Relaxed point defects in TeInTlO6 (P321)

Each is one defect in a periodic cell, named by the atoms that it adds and removes. Nearby atoms may have rearranged, and its site needn't be the most stable one. Unless it was free, the lattice is the bulk crystal's, which may come from another functional.

O in place of one Te atom (In9O55Te8Tl9, charge -4), loosely relaxed in r2SCAN:
81
Lattice="9.0495 0 -4.9002 -4.5248 7.8371 -4.9002 4.5248 7.8371 4.9002" pbc="T T T"
Tl 5.536 9.821 -7.76
Tl 5.88 5.836 -7.556
Tl 2.053 7.88 -7.555
O 7.551 4.614 -6.253
O 0.286 6.834 -6.258
O 7.703 9.55 -6.299
O 5.76 12.01 -6.264
O 3.246 6.915 -5.941
O 6.018 7.09 -5.788
O 4.461 9.484 -5.842
O 8.881 14.756 -4.97
In 7.401 2.93 -4.902
In 2.857 4.903 -4.894
In -1.178 7.802 -4.943
Te 4.52 7.853 -4.865
In 7.939 7.915 -4.913
In 2.815 10.791 -4.912
In 7.214 12.555 -4.923
O 4.26 6.286 -3.775
O 5.994 8.422 -3.757
O 3.203 8.824 -3.845
O 8.484 14.028 -3.788
O -1.198 5.92 -3.657
O 3.042 3.254 -3.554
O 5.748 3.641 -3.644
O 9.05 3.816 -3.639
O -2.767 8.017 -3.566
O 0.209 8.874 -3.626
O 7.544 10.974 -3.632
O 5.918 13.73 -3.559
O 7.863 1.395 -3.547
O 1.466 5.835 -3.488
O 7.857 6.231 -3.492
O 9.28 8.905 -3.521
O 1.249 11.436 -3.546
O 4.395 11.493 -3.524
Te 4.508 2.681 -2.48
Tl 5.916 5.586 -2.534
Tl 1.853 7.812 -2.454
Te -0.046 10.431 -2.501
Te 9.027 10.507 -2.489
Te 0.027 5.084 -2.418
Te 9.169 5.299 -2.404
Tl 5.798 10.12 -2.409
Te 4.503 13.108 -2.428
Tl 1.242 13.512 -2.231
Tl 1.217 1.875 -2.111
Tl 11.208 8.05 -2.146
O 8.855 12.163 -1.521
O 5.944 2 -1.388
O 4.44 4.28 -1.386
O 7.649 4.623 -1.378
O 0.159 6.746 -1.357
O 7.7 9.612 -1.37
O 1.4 9.75 -1.377
O -0.128 11.98 -1.354
O 3.252 1.882 -1.266
O 1.28 4.2 -1.259
O 5.792 12.133 -1.334
O 3.082 12.424 -1.301
O 9.329 6.852 -1.234
O 4.211 9.37 -1.166
O 10.307 9.861 -1.245
O 12.408 6.522 -1.053
O 3.242 6.818 -1.096
O 6.007 7.205 -1.094
Te 4.503 7.821 -0.05
In 2.852 4.919 0.026
In 7.865 7.863 0.022
In 2.86 10.746 0.036
O 5.956 8.636 0.871
O 3.14 8.734 0.93
O 4.387 6.255 1.028
O 3.015 3.226 1.314
O 7.726 6.083 1.323
O 1.266 11.451 1.307
O 9.179 8.894 1.36
O 4.479 11.343 1.399
O 1.592 6.037 1.509
O 6.392 7.514 3.397
O 3.836 9.44 3.561

O in place of one Te atom (In9O55Te8Tl9, charge +3, atomic moments summing to 0.9 μB), loosely relaxed in r2SCAN:
81
Lattice="9.0495 0 -4.9002 -4.5248 7.8371 -4.9002 4.5248 7.8371 4.9002" pbc="T T T"
Tl 1.927 7.8 -7.427
Tl 5.839 10.119 -7.381
Tl 5.85 5.486 -7.348
O 7.718 9.646 -6.301
O 1.509 9.735 -6.325
O 7.574 4.558 -6.19
O 0.261 6.776 -6.208
O 6.007 7.291 -6.108
O 3.276 6.876 -6.018
O 4.412 9.55 -5.907
In 7.173 2.781 -5.107
In 7.873 7.933 -5.077
Te 4.562 7.814 -4.965
In 2.836 4.902 -4.936
In -1.123 7.816 -4.932
In 2.773 10.626 -4.801
In 7.545 12.792 -4.781
O 4.396 6.18 -3.97
O -3.011 8.599 -3.962
O 6.043 8.35 -3.855
O 3.299 8.739 -3.858
O 7.86 1.102 -3.803
O 8.673 5.106 -3.802
O 8.912 14.172 -3.82
O 7.786 6.04 -3.734
O 7.554 10.978 -3.664
O 3.145 3.22 -3.618
O 5.956 3.573 -3.58
O 9.16 8.699 -3.563
O 0.21 8.862 -3.597
O 1.218 11.431 -3.635
O 4.381 11.475 -3.552
O 5.955 13.701 -3.585
O 1.469 5.847 -3.471
O -1.293 6.12 -3.482
O 10.733 5.361 -2.909
Te 4.624 2.609 -2.536
Tl 5.871 5.658 -2.494
Tl 10.837 7.661 -2.473
Tl 1.886 7.814 -2.455
Tl 5.751 10.045 -2.477
Te 8.98 10.358 -2.528
Te 0.008 10.456 -2.515
Tl 1.32 13.423 -2.463
Tl 1.383 2.301 -2.406
Te 0.013 5.195 -2.392
Te 4.532 13.045 -2.406
O 10.789 4.565 -1.849
O 3.309 1.712 -1.433
O 4.555 4.185 -1.438
O 7.654 9.503 -1.417
O 10.341 9.575 -1.414
O 1.415 9.764 -1.411
O 8.92 11.948 -1.423
O -0.123 12.052 -1.413
O 5.812 12.067 -1.35
O 0.213 6.757 -1.263
O 3.064 12.427 -1.314
O 1.26 4.241 -1.211
O 8.766 6.58 -1.246
O -0.258 1.606 -1.136
O 3.215 6.792 -1.082
O 1.469 15.08 -1.072
O 7.429 4.77 -0.969
O 8.709 5.258 -0.976
O 12.203 6.921 -0.961
O 5.932 7.22 -0.997
O 4.253 9.399 -1.037
In 3.008 4.794 -0.131
Te 0.01 0.068 -0.026
Te 4.417 7.806 0.022
In 2.836 10.741 0.002
In 7.728 7.976 0.15
O 3.069 8.717 1.02
O 4.212 6.203 1.094
O 5.861 8.444 1.133
O 3.06 3.151 1.219
O 9.318 8.889 1.23
O 1.225 11.306 1.299
O 7.751 6.182 1.443
O 4.402 11.446 1.424

O in place of one Te atom (In9O55Te8Tl9, charge +1, atomic moments summing to 0.9 μB), loosely relaxed in r2SCAN:
81
Lattice="9.0495 0 -4.9002 -4.5248 7.8371 -4.9002 4.5248 7.8371 4.9002" pbc="T T T"
Tl 5.666 10.431 -7.455
Tl 5.822 5.522 -7.335
Tl 1.928 7.817 -7.333
O 7.572 9.782 -6.35
O 1.398 9.703 -6.297
O 7.552 4.624 -6.235
O 0.197 6.802 -6.147
O 6.071 7.232 -5.982
O 5.766 12.369 -5.969
O 3.313 6.865 -5.9
O 4.412 9.482 -5.912
In 7.891 8.121 -5.153
In 7.261 2.861 -5.048
Te 9.052 0.088 -4.884
In 2.877 4.926 -4.882
Te 4.617 7.84 -4.889
In -1.195 7.881 -4.906
In 2.806 10.699 -4.864
In 7.51 12.82 -4.747
O 9.054 5.315 -3.945
O 4.523 6.198 -3.851
O -3.073 8.64 -3.864
O 7.79 1.073 -3.806
O 6.106 8.423 -3.819
O 3.311 8.789 -3.823
O 8.862 14.195 -3.755
O 3.058 3.184 -3.657
O 8.832 3.868 -3.746
O 5.794 3.507 -3.649
O 9.159 8.723 -3.578
O 0.114 8.928 -3.575
O 7.588 11 -3.616
O 1.246 11.423 -3.572
O 1.427 5.932 -3.528
O -1.344 6.161 -3.531
O 4.382 11.491 -3.465
O 6.011 13.714 -3.39
Tl 1.28 2.31 -2.5
Te 4.519 2.553 -2.545
Te -0.036 5.251 -2.459
Tl 10.912 7.623 -2.539
Tl 1.85 7.891 -2.478
Te 9.03 10.362 -2.5
Te -0.071 10.54 -2.522
Tl 1.3 13.459 -2.479
Tl 5.955 5.456 -2.417
Tl 5.812 10.113 -2.443
Te 4.521 13.058 -2.328
O 3.185 1.69 -1.452
O 4.384 4.132 -1.473
O 10.452 9.633 -1.454
O 1.231 4.283 -1.385
O 9.239 5.42 -1.411
O 7.721 9.484 -1.387
O 8.92 11.962 -1.407
O -0.162 12.116 -1.401
O 0.154 6.842 -1.333
O 1.275 9.762 -1.347
O 3.025 12.446 -1.279
O 3.261 6.852 -1.171
O 5.786 12.084 -1.237
O -0.247 1.608 -1.12
O 7.293 4.559 -1.116
O 5.996 7.223 -1.054
O 9.457 6.727 -0.981
O 12.292 6.901 -0.995
O 4.289 9.435 -1.043
O 1.463 15.057 -1.003
In 2.894 4.883 -0.196
Te 4.469 7.812 -0.037
In 2.792 10.738 -0.018
In 7.787 7.856 0.083
O 4.222 6.227 1.034
O 3.117 8.727 0.986
O 5.9 8.407 1.108
O 1.354 5.671 1.151
O 3.015 3.336 1.266
O 9.249 8.826 1.263
O 1.215 11.339 1.286
O 7.758 6.151 1.447
O 4.334 11.497 1.357

O in place of one Te atom (In9O55Te8Tl9, charge -1, atomic moments summing to 2.6 μB), loosely relaxed in r2SCAN:
81
Lattice="9.0495 0 -4.9002 -4.5248 7.8371 -4.9002 4.5248 7.8371 4.9002" pbc="T T T"
Tl 5.637 9.905 -7.723
Tl 5.926 5.709 -7.516
Tl 2.008 7.902 -7.52
O 7.689 9.518 -6.369
O 5.712 11.984 -6.293
O 7.578 4.657 -6.223
O 0.316 6.817 -6.25
O 3.235 6.91 -5.996
O 6.005 7.184 -5.952
O 4.372 9.464 -5.968
In 7.163 12.496 -4.953
In 7.324 3.023 -4.891
In 2.859 4.899 -4.905
In -1.032 7.792 -4.927
Te 4.517 7.86 -4.936
In 7.923 7.892 -4.939
In 2.823 10.79 -4.92
O 8.634 14.903 -4.91
O 4.301 6.28 -3.859
O 5.999 8.444 -3.853
O 3.253 8.837 -3.858
O 8.576 13.946 -3.904
O 7.907 1.301 -3.73
O -2.811 8.061 -3.741
O 3.031 3.236 -3.572
O 5.73 3.675 -3.644
O 8.963 3.776 -3.616
O -1.172 5.98 -3.603
O 0.269 8.874 -3.625
O 9.26 8.91 -3.57
O 7.525 10.959 -3.638
O 1.258 11.435 -3.565
O 5.954 13.731 -3.566
O 1.503 5.843 -3.464
O 7.8 6.226 -3.492
O 4.409 11.497 -3.533
Te 4.507 2.676 -2.515
Tl 5.852 5.628 -2.471
Te -0.026 10.433 -2.513
Te 9.012 10.503 -2.515
Te 0.067 5.131 -2.383
Te 9.092 5.273 -2.417
Tl 1.922 7.832 -2.435
Tl 5.781 10.067 -2.418
Te 4.548 13.085 -2.42
Tl 11.007 7.973 -2.274
Tl 1.305 13.445 -2.276
Tl 1.235 2.001 -2.093
O 5.98 1.998 -1.451
O 8.868 12.153 -1.533
O 3.276 1.76 -1.351
O 4.418 4.248 -1.386
O 7.716 9.605 -1.378
O 1.408 9.767 -1.371
O -0.181 11.995 -1.393
O 7.597 4.654 -1.345
O 0.216 6.768 -1.326
O 10.379 9.866 -1.344
O 5.803 12.099 -1.328
O 3.104 12.438 -1.285
O 1.29 4.205 -1.218
O 9.309 6.825 -1.238
O 1.707 15.263 -1.177
O 12.346 6.572 -1.024
O 3.271 6.853 -1.025
O 6.012 7.265 -1.047
O 4.262 9.405 -1.041
In 2.873 4.931 0.042
Te 4.529 7.835 0.047
In 7.88 7.878 0.026
In 2.869 10.758 0.045
O 4.38 6.246 1.1
O 5.994 8.527 1.057
O 3.215 8.78 1.079
O 3.032 3.187 1.262
O 9.25 8.913 1.291
O 1.246 11.464 1.27
O 7.736 6.141 1.41
O 1.537 5.992 1.493
O 4.456 11.346 1.486
O 3.891 9.406 3.755

O in place of one Te atom (In9O55Te8Tl9, charge -3, atomic moments summing to 0.9 μB), loosely relaxed in r2SCAN:
81
Lattice="9.0495 0 -4.9002 -4.5248 7.8371 -4.9002 4.5248 7.8371 4.9002" pbc="T T T"
Tl 5.645 9.856 -7.742
Tl 5.879 5.85 -7.593
Tl 2.054 7.845 -7.59
O 7.537 4.664 -6.253
O 0.281 6.822 -6.264
O 7.712 9.545 -6.313
O 5.74 11.989 -6.264
O 3.221 6.921 -5.954
O 4.399 9.451 -5.94
O 6.004 7.091 -5.814
O 8.876 14.727 -5.006
In 7.341 3.064 -4.894
In 2.868 4.889 -4.897
In -1.166 7.786 -4.946
Te 4.511 7.861 -4.89
In 7.937 7.908 -4.916
In 2.826 10.793 -4.91
In 7.209 12.537 -4.937
O 3.224 8.845 -3.851
O 7.875 1.337 -3.759
O 4.25 6.3 -3.79
O 5.994 8.457 -3.811
O 8.458 14.041 -3.81
O 5.718 3.68 -3.661
O -1.175 5.909 -3.661
O 9.002 3.784 -3.607
O -2.78 8.019 -3.59
O 0.227 8.876 -3.635
O 7.533 10.966 -3.637
O 5.914 13.708 -3.571
O 3.034 3.239 -3.54
O 1.485 5.805 -3.469
O 7.829 6.216 -3.492
O 9.282 8.906 -3.523
O 1.266 11.433 -3.548
O 4.403 11.476 -3.515
Te 4.517 2.679 -2.489
Tl 5.879 5.62 -2.498
Tl 1.871 7.812 -2.476
Te -0.012 10.428 -2.497
Te 9.022 10.52 -2.506
Te 0.039 5.089 -2.399
Te 9.14 5.284 -2.401
Tl 5.797 10.09 -2.386
Te 4.506 13.092 -2.425
Tl 1.26 13.518 -2.229
Tl 1.246 1.888 -2.079
Tl 11.109 8.003 -2.134
O 6.025 1.999 -1.482
O 8.858 12.172 -1.528
O 4.46 4.266 -1.375
O 7.623 4.63 -1.369
O 0.175 6.749 -1.356
O 7.719 9.623 -1.36
O 1.406 9.733 -1.363
O -0.121 11.98 -1.356
O 3.306 1.858 -1.257
O 10.363 9.899 -1.303
O 5.788 12.116 -1.322
O 3.083 12.424 -1.29
O 1.268 4.182 -1.219
O 9.3 6.834 -1.222
O -0.656 1.584 -1.119
O 12.389 6.518 -1.08
O 3.222 6.843 -1.057
O 5.996 7.264 -1.095
O 4.19 9.39 -1.118
In 2.863 4.927 0.027
Te 4.495 7.835 -0.016
In 7.855 7.861 0.041
In 2.846 10.75 0.047
O 5.958 8.643 0.905
O 4.41 6.244 1.024
O 3.187 8.755 1.046
O 3.044 3.232 1.311
O 7.724 6.075 1.332
O 9.214 8.9 1.33
O 1.25 11.475 1.283
O 1.565 6.013 1.508
O 4.452 11.292 1.491
O 6.368 7.545 3.405

O in place of one In atom (In8O55Te9Tl9, charge +1, atomic moments summing to 1.7 μB), loosely relaxed in r2SCAN:
81
Lattice="9.0495 0 -4.9002 -4.5248 7.8371 -4.9002 4.5248 7.8371 4.9002" pbc="T T T"
Tl 5.849 5.6 -7.391
Tl 5.787 10.084 -7.414
Tl 1.873 7.762 -7.341
O 7.598 4.6 -6.174
O 0.316 6.69 -6.21
O 5.793 12.055 -6.239
O 3.287 6.824 -5.972
O 6.029 7.171 -5.897
O 4.335 9.424 -5.912
O -0.887 8.651 -4.998
In 7.35 2.915 -4.909
In 2.858 4.875 -4.906
Te 4.514 7.815 -4.9
In 7.891 7.83 -4.907
In 2.865 10.776 -4.895
In 7.331 12.74 -4.893
Te 9.003 15.653 -4.867
O 0.079 8.961 -4.141
O 7.629 0.926 -3.867
O 3.172 8.774 -3.872
O 8.833 13.999 -3.884
O 4.281 6.239 -3.811
O 5.976 8.42 -3.807
O 5.764 3.618 -3.677
O -3.224 8.322 -3.659
O 9.254 8.857 -3.628
O 7.589 11.006 -3.633
O 1.242 11.456 -3.608
O 5.951 13.653 -3.564
O 8.884 3.646 -3.512
O 1.474 5.811 -3.479
O -1.26 6.019 -3.515
O 7.759 6.134 -3.522
O 4.384 11.425 -3.492
O 4.605 1.025 -3.439
O 3.03 3.177 -3.444
Te 4.628 2.685 -2.502
Tl 5.867 5.645 -2.473
Tl 1.925 7.734 -2.499
Te 9.056 10.441 -2.518
Te -0.022 10.598 -2.471
Tl 1.267 2.169 -2.384
Te 0.017 5.142 -2.385
Te 9.05 5.215 -2.41
Tl 10.934 7.828 -2.436
Tl 5.859 10.061 -2.421
Te 4.555 13.01 -2.409
Tl 1.376 13.512 -2.351
O -1.261 9.474 -1.555
O 1.4 9.693 -1.569
O 6.028 1.983 -1.425
O 4.453 4.238 -1.396
O 0.17 6.813 -1.393
O 7.773 9.536 -1.377
O 10.467 9.764 -1.396
O 8.92 12.028 -1.421
O 1.282 4.22 -1.264
O 7.577 4.62 -1.311
O 9.235 6.78 -1.295
O 5.809 12.021 -1.292
O -0.09 12.067 -1.318
O 3.071 12.393 -1.302
O 4.282 9.392 -1.067
O 3.295 1.867 -0.996
O 3.245 6.857 -1.02
O 12.222 6.866 -1.023
O 6.01 7.241 -1.032
O -0.213 1.653 -0.948
In 2.863 4.961 0.002
Te 4.528 7.832 0.03
In 7.905 7.828 0.008
In 2.862 10.722 0.005
O 6.033 8.49 1.043
O 4.359 6.25 1.089
O 3.266 8.809 1.093
O 3.055 3.311 1.327
O 1.285 11.378 1.277
O 1.418 5.904 1.375
O 7.773 6.113 1.406
O 4.413 11.421 1.407
O 5.877 7.4 3.752

O in place of one In atom (In8O55Te9Tl9, charge -1), loosely relaxed in r2SCAN:
81
Lattice="9.0495 0 -4.9002 -4.5248 7.8371 -4.9002 4.5248 7.8371 4.9002" pbc="T T T"
O 5.689 8.227 -8.444
Tl 5.892 5.641 -7.464
Tl 5.829 10.071 -7.456
Tl 1.808 7.766 -7.294
O 7.584 4.564 -6.161
O 0.294 6.675 -6.231
O 5.771 12.042 -6.223
O 3.307 6.836 -5.997
O 4.388 9.437 -5.903
O 6.035 7.106 -5.843
In 7.333 2.902 -4.896
In 2.853 4.875 -4.919
Te 4.522 7.821 -4.907
In 7.909 7.826 -4.948
O -0.866 8.783 -4.89
In 2.869 10.784 -4.876
In 7.321 12.706 -4.92
Te 8.954 15.625 -4.86
O 0.225 9.126 -4.035
O 7.529 0.863 -3.916
O 3.177 8.775 -3.883
O 8.803 13.938 -3.93
O 4.252 6.258 -3.799
O 5.989 8.408 -3.802
O 5.739 3.621 -3.685
O 9.238 8.851 -3.62
O 7.591 10.993 -3.639
O 1.273 11.512 -3.597
O 5.958 13.656 -3.586
O 8.877 3.623 -3.499
O 1.472 5.795 -3.48
O -1.266 5.979 -3.511
O 7.774 6.128 -3.525
O 4.42 11.425 -3.517
O 4.576 1.043 -3.436
O 3.03 3.214 -3.441
Te 4.606 2.694 -2.476
Tl 5.875 5.658 -2.507
Tl 1.867 7.742 -2.533
Te 9.058 10.451 -2.517
Te -0.003 10.557 -2.525
Te -0.02 5.13 -2.401
Te 9.052 5.199 -2.404
Tl 10.912 7.824 -2.449
Tl 5.864 10.057 -2.425
Te 4.562 13.019 -2.419
Tl 1.304 2.149 -2.326
Tl 1.364 13.514 -2.326
O 1.426 9.705 -1.557
O 6.074 2.021 -1.466
O -1.266 9.483 -1.539
O 4.484 4.288 -1.402
O 7.782 9.539 -1.369
O 10.464 9.757 -1.396
O 8.928 12.047 -1.444
O 1.269 4.217 -1.26
O 7.572 4.617 -1.319
O 0.224 6.775 -1.339
O 9.227 6.776 -1.294
O -0.085 12.026 -1.333
O 5.829 12.005 -1.313
O 3.082 12.359 -1.341
O 12.239 6.835 -1.093
O 4.293 9.399 -1.06
O 3.329 2.02 -0.985
O 3.224 6.885 -1.03
O 6.007 7.252 -1.048
O -0.204 1.653 -0.894
In 2.857 4.965 -0.036
Te 4.518 7.829 0.021
In 7.895 7.813 0.029
In 2.881 10.736 0.007
O 6.022 8.498 1.039
O 4.368 6.241 1.061
O 3.259 8.799 1.093
O 1.287 11.355 1.27
O 3.038 3.371 1.356
O 1.423 5.884 1.392
O 7.75 6.079 1.372
O 4.439 11.359 1.434
O 5.861 7.418 3.761

O in place of one In atom (In8O55Te9Tl9, charge -3), loosely relaxed in r2SCAN:
81
Lattice="9.0495 0 -4.9002 -4.5248 7.8371 -4.9002 4.5248 7.8371 4.9002" pbc="T T T"
O 5.577 8.162 -8.361
Tl 5.869 5.646 -7.463
Tl 5.934 10.051 -7.528
Tl 1.738 7.847 -7.269
O 0.258 6.693 -6.252
O 5.794 12.043 -6.259
O 7.592 4.538 -6.143
O 3.289 6.879 -6.027
O 4.421 9.46 -5.966
O 6.032 7.099 -5.85
In 2.827 4.946 -4.951
In 7.315 2.878 -4.883
In 7.896 7.83 -4.939
Te 4.52 7.86 -4.94
In 2.857 10.778 -4.929
In 7.295 12.709 -4.928
Te 8.913 15.61 -4.848
O -0.868 8.441 -4.078
O 7.482 0.848 -3.926
O 3.203 8.827 -3.91
O 8.76 13.917 -3.933
O 4.237 6.318 -3.815
O 5.995 8.432 -3.831
O 0.311 9.009 -3.762
O 5.754 3.648 -3.682
O 7.581 11.007 -3.65
O 3.054 3.31 -3.65
O -1.317 5.753 -3.583
O 9.228 8.853 -3.618
O 4.424 11.446 -3.562
O 1.33 11.497 -3.568
O 5.945 13.686 -3.601
O 8.901 3.598 -3.509
O 1.429 5.811 -3.486
O 7.774 6.12 -3.539
Te 4.501 2.707 -2.548
Tl 5.859 5.641 -2.532
Tl 1.883 7.777 -2.484
Tl 10.904 7.833 -2.471
Te 9.052 10.466 -2.528
Te 4.554 13.033 -2.453
Te -0.018 5.11 -2.391
Te 9.058 5.185 -2.428
Tl 5.843 10.073 -2.448
Te 0.086 10.567 -2.42
Tl 1.381 2.138 -2.27
Tl 1.388 13.54 -2.332
O 6.004 2.064 -1.484
O 8.915 12.067 -1.471
O 3.282 1.887 -1.372
O 4.443 4.314 -1.446
O 0.125 6.788 -1.383
O 7.766 9.541 -1.412
O -1.249 9.554 -1.421
O 1.504 9.791 -1.368
O 10.46 9.769 -1.419
O 3.099 12.372 -1.361
O 7.586 4.617 -1.332
O 9.225 6.769 -1.323
O 5.819 12.036 -1.349
O -0.077 12.096 -1.326
O 1.28 4.264 -1.234
O 12.205 6.835 -1.098
O 6.008 7.244 -1.076
O 1.326 15.221 -1.069
O 3.23 6.89 -1.021
O 4.323 9.415 -1.046
O -0.222 1.627 -0.892
In 2.899 4.936 -0.03
Te 4.54 7.836 0.021
In 7.897 7.835 -0.002
In 2.926 10.785 0.055
O 6.029 8.465 1.045
O 4.38 6.236 1.057
O 3.268 8.789 1.089
O 7.748 6.099 1.341
O 9.185 8.939 1.273
O 1.273 11.364 1.267
O 3.127 3.343 1.36
O 1.428 5.878 1.364
O 4.493 11.291 1.488

O in place of one In atom (In8O55Te9Tl9, charge +2, atomic moments summing to 0.8 μB), loosely relaxed in r2SCAN:
81
Lattice="9.0495 0 -4.9002 -4.5248 7.8371 -4.9002 4.5248 7.8371 4.9002" pbc="T T T"
Tl 5.819 5.591 -7.368
Tl 1.93 7.772 -7.375
Tl 5.781 10.087 -7.417
O 1.499 9.785 -6.309
O 7.591 4.616 -6.21
O 5.795 12.061 -6.233
O 0.269 6.665 -6.125
O 3.244 6.817 -5.959
O 6.011 7.165 -5.911
O 4.314 9.412 -5.935
O -0.915 8.671 -4.969
In 7.36 2.93 -4.924
In 2.891 4.845 -4.88
Te 4.501 7.817 -4.908
In 7.878 7.837 -4.903
In 2.851 10.766 -4.908
In 7.325 12.757 -4.887
Te 9.029 15.668 -4.887
O 0.067 8.968 -4.115
O 7.656 0.957 -3.897
O 3.161 8.774 -3.881
O 8.839 14.02 -3.883
O 4.283 6.238 -3.821
O 5.968 8.427 -3.833
O 5.761 3.591 -3.678
O -3.198 8.335 -3.685
O 9.256 8.867 -3.633
O 7.579 11.025 -3.606
O 1.249 11.454 -3.583
O 8.879 3.654 -3.512
O 1.485 5.8 -3.492
O -1.227 6.095 -3.549
O 7.763 6.139 -3.526
O 4.401 11.405 -3.517
O 5.939 13.676 -3.518
O 4.596 0.97 -3.381
O 3.036 3.144 -3.439
Te 4.636 2.665 -2.492
Tl 5.873 5.628 -2.487
Tl 1.927 7.734 -2.505
Te 9.061 10.438 -2.516
Tl 1.268 2.142 -2.404
Te 0.047 5.121 -2.384
Te 9.055 5.22 -2.408
Tl 10.946 7.829 -2.437
Tl 5.876 10.041 -2.407
Te -0.023 10.594 -2.446
Te 4.532 12.952 -2.424
Tl 1.344 13.501 -2.338
O 0.104 6.835 -1.476
O -1.265 9.473 -1.541
O 1.398 9.681 -1.549
O 4.467 4.222 -1.396
O 7.777 9.542 -1.367
O 10.471 9.762 -1.394
O 8.921 12.014 -1.401
O 1.291 4.221 -1.258
O 7.58 4.631 -1.297
O 9.244 6.784 -1.288
O -0.083 12.058 -1.283
O 5.793 12.08 -1.27
O 3.06 12.366 -1.307
O 6.011 7.24 -1.064
O 4.283 9.392 -1.087
O -0.208 1.665 -0.976
O 3.281 1.888 -0.969
O 3.235 6.852 -1.029
O 12.235 6.867 -1.023
In 2.879 4.951 0.012
Te 4.532 7.824 0.004
In 7.91 7.828 -0.005
In 2.834 10.69 -0.004
O 6.044 8.493 1
O 4.376 6.241 1.064
O 3.281 8.802 1.081
O 1.287 11.397 1.291
O 3.062 3.318 1.35
O 1.42 5.911 1.37
O 4.399 11.439 1.385
O 7.797 6.177 1.5
O 5.892 7.426 3.714

O in place of one In atom (In8O55Te9Tl9, charge -2, atomic moments summing to 0.9 μB), loosely relaxed in r2SCAN:
81
Lattice="9.0495 0 -4.9002 -4.5248 7.8371 -4.9002 4.5248 7.8371 4.9002" pbc="T T T"
O 5.599 8.194 -8.37
Tl 5.879 5.645 -7.468
Tl 5.882 10.071 -7.495
Tl 1.732 7.836 -7.269
O 0.236 6.693 -6.254
O 5.791 12.045 -6.251
O 7.59 4.56 -6.154
O 3.291 6.877 -6.021
O 4.403 9.458 -5.929
O 6.029 7.095 -5.835
In 2.842 4.935 -4.958
In 7.313 2.888 -4.89
In 7.899 7.829 -4.936
Te 4.517 7.85 -4.923
In 2.852 10.779 -4.923
In 7.296 12.721 -4.918
Te 8.917 15.623 -4.848
O -0.868 8.414 -4.171
O 7.49 0.854 -3.924
O 3.174 8.805 -3.9
O 8.776 13.926 -3.933
O 4.232 6.312 -3.797
O 5.988 8.433 -3.82
O 0.286 8.96 -3.771
O 5.744 3.653 -3.686
O 7.587 11.003 -3.662
O 3.041 3.313 -3.641
O 9.242 8.853 -3.632
O 4.424 11.44 -3.557
O 1.298 11.463 -3.58
O 5.945 13.691 -3.592
O 8.89 3.616 -3.509
O 1.449 5.836 -3.483
O -1.288 5.88 -3.54
O 7.775 6.128 -3.532
Te 4.493 2.71 -2.546
Tl 5.863 5.636 -2.524
Tl 1.936 7.745 -2.474
Tl 10.91 7.831 -2.461
Te 9.057 10.463 -2.543
Te -0.009 5.136 -2.385
Te 9.059 5.198 -2.422
Tl 5.855 10.079 -2.439
Te 0.056 10.553 -2.441
Te 4.551 13.03 -2.45
Tl 1.372 2.168 -2.282
Tl 1.378 13.535 -2.314
O 5.999 2.06 -1.486
O -1.259 9.53 -1.461
O 8.923 12.064 -1.485
O 3.269 1.903 -1.376
O 4.445 4.311 -1.437
O 0.176 6.813 -1.371
O 7.776 9.538 -1.419
O 1.475 9.729 -1.438
O 10.468 9.774 -1.431
O 3.087 12.35 -1.363
O 7.588 4.619 -1.329
O 9.231 6.774 -1.314
O 5.817 12.036 -1.341
O -0.081 12.064 -1.328
O 1.281 4.279 -1.236
O 12.221 6.832 -1.103
O 6.013 7.241 -1.067
O 4.316 9.399 -1.055
O 1.332 15.219 -1.064
O 3.242 6.879 -0.996
O -0.215 1.64 -0.893
In 2.901 4.931 -0.022
Te 4.551 7.831 0.034
In 7.9 7.831 0.01
In 2.924 10.755 0.04
O 6.032 8.482 1.046
O 4.392 6.231 1.065
O 3.277 8.79 1.096
O 1.286 11.362 1.246
O 3.109 3.309 1.344
O 7.733 6.077 1.343
O 9.186 8.942 1.28
O 1.436 5.877 1.375
O 4.48 11.337 1.469

Tl in place of one O atom (In9O53Te9Tl10, charge +1), loosely relaxed in r2SCAN:
81
Lattice="9.0495 0 -4.9002 -4.5248 7.8371 -4.9002 4.5248 7.8371 4.9002" pbc="T T T"
Tl 5.855 5.568 -7.398
Tl 5.817 10.092 -7.354
Tl 2.002 7.85 -7.255
O 4.418 4.211 -6.292
O 7.707 9.508 -6.32
O 7.57 4.571 -6.239
O 0.111 6.903 -6.242
O 1.448 9.778 -6.218
O 5.759 12.091 -6.161
O 4.296 9.4 -5.979
O 3.267 6.826 -5.913
O 6.004 7.184 -5.933
In 7.95 7.795 -5.106
Te 9.022 0.014 -4.887
In 7.341 2.921 -4.907
In 2.887 4.902 -4.855
In -1.197 7.837 -4.853
Te 4.537 7.843 -4.896
In 2.825 10.755 -4.859
In 7.297 12.815 -4.877
O 6.042 8.604 -3.923
O 7.774 1.002 -3.827
O 4.339 6.287 -3.801
O -3.066 8.411 -3.809
O 3.273 8.823 -3.836
O 8.793 14.097 -3.813
O 4.981 1.137 -3.607
O 3.126 3.224 -3.568
O 1.424 5.845 -3.554
O 7.848 6.114 -3.603
O 0.194 8.843 -3.593
O 7.538 11.137 -3.583
O 5.773 13.889 -3.552
O 5.806 3.594 -3.517
O 8.935 3.633 -3.523
O -1.298 6.098 -3.515
O 9.068 8.82 -3.522
O 1.262 11.381 -3.54
O 4.339 11.594 -3.524
Tl 1.304 2.178 -2.521
Tl 1.902 7.801 -2.495
Tl 10.973 7.867 -2.483
Tl 5.714 10.319 -2.478
Te -0.021 10.416 -2.491
Te 9.036 10.503 -2.531
Te 4.543 2.592 -2.434
Te 0.011 5.145 -2.442
Te 9.058 5.18 -2.406
Tl 1.153 13.371 -2.358
Tl 5.689 5.443 -2.286
Te 4.45 13.12 -2.33
Tl 7.059 7.7 -2.053
O 3.237 1.613 -1.45
O 1.363 9.708 -1.352
O 7.709 9.671 -1.352
O 10.462 9.776 -1.441
O -0.217 11.972 -1.355
O 4.346 4.113 -1.272
O 1.246 4.167 -1.33
O 7.594 4.589 -1.298
O 0.234 6.709 -1.345
O 9.163 6.839 -1.275
O 5.81 12.24 -1.312
O 3.024 12.481 -1.234
O -0.216 1.589 -1.058
O 4.258 9.526 -1.129
O 3.036 6.775 -1.014
O 12.248 6.881 -1.028
O 1.439 15.062 -1.05
Te 4.495 7.759 -0.066
In 2.733 4.887 0.042
In 2.834 10.725 -0.042
In 8.175 7.713 0.52
O 6.199 8.417 0.988
O 3.323 8.794 1.042
O 4.21 6.172 1.103
O 1.235 11.384 1.233
O 3.038 3.166 1.29
O 4.392 11.421 1.354
O 1.459 5.904 1.485
O 7.588 6.016 1.459
